Relaxed crystal structures

Li8Al3Si5 (P-43m), relaxed in PBE:
{"group": "P-43m", "cell": {"a": 6.234}, "sites": [["Si", "1a", 0, 0, 0], ["Al", "3c", 0, 0.5, 0.5], ["Si", "4e", 0.2452, 0.2452, 0.2452], ["Li", "1b", 0.5, 0.5, 0.5], ["Li", "3d", 0.5, 0, 0], ["Li", "4e", 0.7572, 0.7572, 0.7572]]}

Li5AlSi2 (P-4m2), relaxed in PBE:
{"group": "P-4m2", "cell": {"a": 4.293, "c": 6.214}, "sites": [["Al", "1a", 0, 0, 0], ["Si", "2g", 0, 0.5, 0.2442], ["Li", "1c", 0.5, 0.5, 0.5], ["Li", "1b", 0.5, 0.5, 0], ["Li", "1d", 0, 0, 0.5], ["Li", "2g", 0, 0.5, 0.7366]]}

Li5AlSi2 (P-6m2), relaxed in PBE:
{"group": "P-6m2", "cell": {"a": 4.312, "c": 8.185}, "sites": [["Al", "1a", 0, 0, 0], ["Si", "1c", "1/3", "2/3", 0], ["Si", "1f", "2/3", "1/3", 0.5], ["Li", "1b", 0, 0, 0.5], ["Li", "2h", "1/3", "2/3", 0.3434], ["Li", "2i", "2/3", "1/3", 0.1873]]}

LiAlGe (F-43m), relaxed in PBE:
{"group": "F-43m", "cell": {"a": 6.015}, "sites": [["Ge", "4a", 0, 0, 0], ["Al", "4c", 0.25, 0.25, 0.25], ["Li", "4d", 0.75, 0.75, 0.75]]}

Li13Al2Si3 (P-3m1), relaxed in PBE:
{"group": "P-3m1", "cell": {"a": 4.425, "c": 16.128}, "sites": [["Si", "1a", 0, 0, 0], ["Li", "2c", 0, 0, 0.1586], ["Li", "2c", 0, 0, 0.3346], ["Li", "1b", 0, 0, 0.5], ["Li", "2d", "1/3", "2/3", 0.0531], ["Al", "2d", "1/3", "2/3", 0.2327], ["Si", "2d", "1/3", "2/3", 0.3861], ["Li", "2d", "1/3", "2/3", 0.5492], ["Li", "2d", "1/3", "2/3", 0.7042], ["Li", "2d", "1/3", "2/3", 0.8916]]}

Li14Al2Si3 (R-3m), relaxed in PBE:
{"group": "R-3m", "cell": {"a": 4.458, "c": 50.537}, "sites": [["Si", "3a", 0, 0, 0], ["Li", "6c", 0, 0, 0.0508], ["Li", "6c", 0, 0, 0.1054], ["Li", "6c", 0, 0, 0.1559], ["Si", "6c", 0, 0, 0.2084], ["Al", "6c", 0, 0, 0.2586], ["Li", "6c", 0, 0, 0.3161], ["Li", "6c", 0, 0, 0.3669], ["Li", "6c", 0, 0, 0.4235], ["Li", "6c", 0, 0, 0.4716]]}

Li15Al2Si3 (R3m), relaxed in PBE:
{"group": "R3m", "cell": {"a": 4.423, "c": 54.235}, "sites": [["Al", "3a", 0, 0, 0], ["Al", "3a", 0, 0, 0.0487], ["Li", "3a", 0, 0, 0.1011], ["Li", "3a", 0, 0, 0.1485], ["Li", "3a", 0, 0, 0.1963], ["Li", "3a", 0, 0, 0.2513], ["Li", "3a", 0, 0, 0.2985], ["Li", "3a", 0, 0, 0.352], ["Li", "3a", 0, 0, 0.403], ["Si", "3a", 0, 0, 0.4506], ["Li", "3a", 0, 0, 0.4995], ["Li", "3a", 0, 0, 0.5466], ["Si", "3a", 0, 0, 0.5965], ["Li", "3a", 0, 0, 0.6452], ["Li", "3a", 0, 0, 0.6968], ["Li", "3a", 0, 0, 0.7531], ["Li", "3a", 0, 0, 0.802], ["Si", "3a", 0, 0, 0.8524], ["Li", "3a", 0, 0, 0.9014], ["Li", "3a", 0, 0, 0.9477]]}

Li2MgAl (F-43m), relaxed in PBE:
{"group": "F-43m", "cell": {"a": 6.632}, "sites": [["Al", "4a", 0, 0, 0], ["Mg", "4c", 0.25, 0.25, 0.25], ["Li", "4b", 0.5, 0.5, 0.5], ["Li", "4d", 0.75, 0.75, 0.75]]}
